Relaxed surfaces of Ba3ZnTiWO9 (P3m1)

Miller indices refer to the conventional cell with roughly a = 5.8 Å, c = 7.1 Å. A slab's termination, or an adsorbate's site, needn't be the most stable one. Unless it was free, the lattice is the bulk crystal's, which may come from another functional.

A (0001) slab (12 Ba, 36 O, 4 Ti, 4 W and 4 Zn atoms), relaxed in r2SCAN with the first 22 atoms held:
60
Lattice="5.7188 0 0 0 9.9053 0 0 0 29.8876" pbc="T T F"
W 2.859 1.651 12.546
W 0 6.604 12.546
O 1.511 0.872 13.636
O 4.208 0.872 13.636
O 2.859 3.208 13.636
O 1.349 5.825 13.636
O 4.37 5.825 13.636
O 0 8.161 13.636
Ba 0 3.302 13.722
Ba 2.859 8.254 13.722
Zn 0 0 14.944
Zn 2.859 4.953 14.944
Ba 2.859 1.651 16.043
Ba 0 6.604 16.043
O 0 1.723 16.156
O 1.368 4.091 16.156
O 4.351 4.091 16.156
O 2.859 6.675 16.156
O 1.492 9.044 16.156
O 4.227 9.044 16.156
Ti 0 3.302 17.071
Ti 2.859 8.254 17.071
Zn 0 9.901 8.403
Ba 0 6.427 8.947
O 0 1.73 8.988
Ba 2.859 1.892 9.014
O 1.488 9.018 8.998
O 4.231 9.018 8.998
O 1.364 4.112 9.196
O 4.355 4.112 9.196
O 2.859 6.665 9.181
Ti 2.859 8.21 9.943
Ti 0 3.331 9.995
Ba 2.859 4.973 11.247
O 2.859 0.075 11.421
O 1.478 2.416 11.429
O 4.241 2.416 11.429
O 0 5.018 11.444
O 1.364 7.422 11.421
O 4.355 7.422 11.421
Ba 0 9.894 11.449
Ba 2.859 4.922 18.225
Ba 0 0.022 18.408
O 2.859 0.041 18.469
O 1.473 2.497 18.482
O 4.246 2.497 18.482
O 1.401 7.366 18.539
O 4.318 7.366 18.539
O 0 4.99 18.568
W 2.859 1.596 19.634
W 0 6.663 19.665
O 1.51 0.875 20.626
O 4.209 0.875 20.626
Ba 0 3.164 20.664
O 0 8.181 20.655
O 2.859 3.191 20.797
Ba 2.859 8.376 20.788
O 1.331 5.866 20.854
O 4.388 5.866 20.854
Zn 2.859 4.955 21.282

A (11-20) slab (12 Ba, 36 O, 4 Ti, 4 W and 4 Zn atoms), relaxed in r2SCAN:
60
Lattice="7.0438 0 0 0 9.9053 0 0 0 27.1308" pbc="T T F"
O 1.333 0.942 8.014
O 5.699 8.999 7.963
O 3.359 7.36 8.207
Ba 1.095 8.413 9.067
Ba 5.807 1.487 9.228
O 1.114 3.435 9.229
W 4.639 8.239 9.173
Ba 3.404 5.063 9.338
O 5.751 6.56 9.28
Ti 1.98 1.758 9.386
O 3.541 9.775 9.428
Zn 6.957 4.993 9.564
O 3.525 2.512 10.516
O 1.047 0.953 10.696
O 5.669 4.016 10.664
O 1.218 5.903 10.665
O 5.772 8.959 10.668
O 3.541 7.352 10.904
O 5.655 1.686 12.064
W 4.581 3.264 12.082
O 3.453 4.806 12.069
Ti 2.13 6.677 12.074
Ba 5.801 6.656 12.133
Ba 3.407 9.858 12.116
Zn 6.986 9.903 12.133
Ba 1.043 3.322 12.217
O 1.18 8.235 12.152
O 3.444 2.444 13.365
O 5.68 4.048 13.388
O 1.146 5.807 13.466
O 1.146 0.855 13.665
O 5.68 9.001 13.743
O 3.444 7.397 13.765
Ba 1.043 8.275 14.914
Ba 5.801 1.704 14.997
O 1.18 3.282 14.979
Ba 3.407 4.905 15.015
Zn 6.986 4.951 14.998
W 4.581 8.216 15.048
Ti 2.13 1.724 15.057
O 5.655 6.639 15.066
O 3.453 9.759 15.062
O 3.541 2.399 16.227
O 1.047 5.906 16.435
O 1.218 0.951 16.466
O 5.772 4.006 16.463
O 5.669 8.969 16.467
O 3.525 7.464 16.615
Zn 6.957 0.04 17.567
O 3.541 4.822 17.703
Ti 1.98 6.711 17.745
Ba 3.404 0.11 17.792
O 5.751 1.607 17.851
Ba 5.807 6.439 17.903
O 1.114 8.388 17.901
W 4.639 3.286 17.958
Ba 1.095 3.461 18.064
O 3.359 2.407 18.924
O 1.333 5.895 19.116
O 5.699 4.047 19.168

A (11-20) slab (18 Ba, 54 O, 6 Ti, 6 W and 6 Zn atoms), relaxed in r2SCAN with the first 36 atoms held:
90
Lattice="7.0438 0 0 0 9.9053 0 0 0 32.8497" pbc="T T F"
O 3.489 2.507 13.512
O 5.695 4.08 13.484
O 1.17 5.814 13.503
O 1.17 0.861 13.628
O 3.489 7.46 13.619
O 5.695 9.033 13.647
Ti 2.086 1.651 14.995
Ba 5.781 1.651 14.995
O 1.17 3.23 14.995
Ba 3.39 4.953 14.995
Zn 7.002 4.953 14.995
O 5.695 6.697 14.995
Ba 1.058 8.254 14.995
W 4.604 8.254 14.995
O 3.489 9.844 14.995
O 5.695 9.033 16.344
O 1.17 0.861 16.363
O 3.489 7.46 16.371
O 3.489 2.507 16.478
O 5.695 4.08 16.506
O 1.17 5.814 16.487
Ba 3.39 0 17.855
Zn 7.002 0 17.855
O 5.695 1.745 17.855
Ba 1.058 3.302 17.855
W 4.604 3.302 17.855
O 3.489 4.891 17.855
Ti 2.086 6.604 17.855
Ba 5.781 6.604 17.855
O 1.17 8.183 17.855
O 3.489 2.507 19.231
O 5.695 4.08 19.203
O 1.17 5.814 19.222
O 1.17 0.861 19.346
O 3.489 7.46 19.338
O 5.695 9.033 19.365
O 5.669 9.006 7.948
O 1.24 0.936 8.057
O 3.342 7.36 8.178
Ba 1.059 8.379 9.077
W 4.606 8.244 9.153
Ba 5.809 1.487 9.255
O 1.141 3.42 9.265
O 5.748 6.573 9.272
Ti 1.982 1.711 9.403
Ba 3.404 5.065 9.375
O 3.506 9.815 9.392
Zn 6.967 4.992 9.591
O 3.514 2.52 10.643
O 5.746 8.992 10.636
O 1.038 0.952 10.725
O 5.686 4.037 10.731
O 1.229 5.891 10.694
O 3.526 7.37 10.845
O 5.67 1.719 12.13
W 4.596 3.287 12.15
O 3.479 4.837 12.119
Ti 2.149 6.71 12.105
Ba 5.803 6.677 12.13
O 1.172 8.238 12.142
Ba 3.413 9.868 12.105
Zn 6.946 9.871 12.135
Ba 1.056 3.346 12.215
Ba 1.056 8.299 20.635
Ba 5.803 1.724 20.72
Ti 2.149 1.758 20.745
O 1.172 3.286 20.707
Ba 3.413 4.915 20.745
Zn 6.946 4.918 20.715
O 5.67 6.672 20.72
W 4.596 8.24 20.7
O 3.479 9.79 20.731
O 3.526 2.418 22.005
O 1.038 5.904 22.124
O 5.686 8.989 22.118
O 1.229 0.938 22.155
O 5.746 4.04 22.214
O 3.514 7.472 22.207
Zn 6.967 0.04 23.259
Ti 1.982 6.664 23.446
Ba 3.404 0.113 23.474
O 3.506 4.863 23.458
O 5.748 1.62 23.578
Ba 5.809 6.439 23.594
O 1.141 8.373 23.584
W 4.606 3.292 23.697
Ba 1.059 3.427 23.773
O 3.342 2.408 24.672
O 1.24 5.889 24.792
O 5.669 4.054 24.901
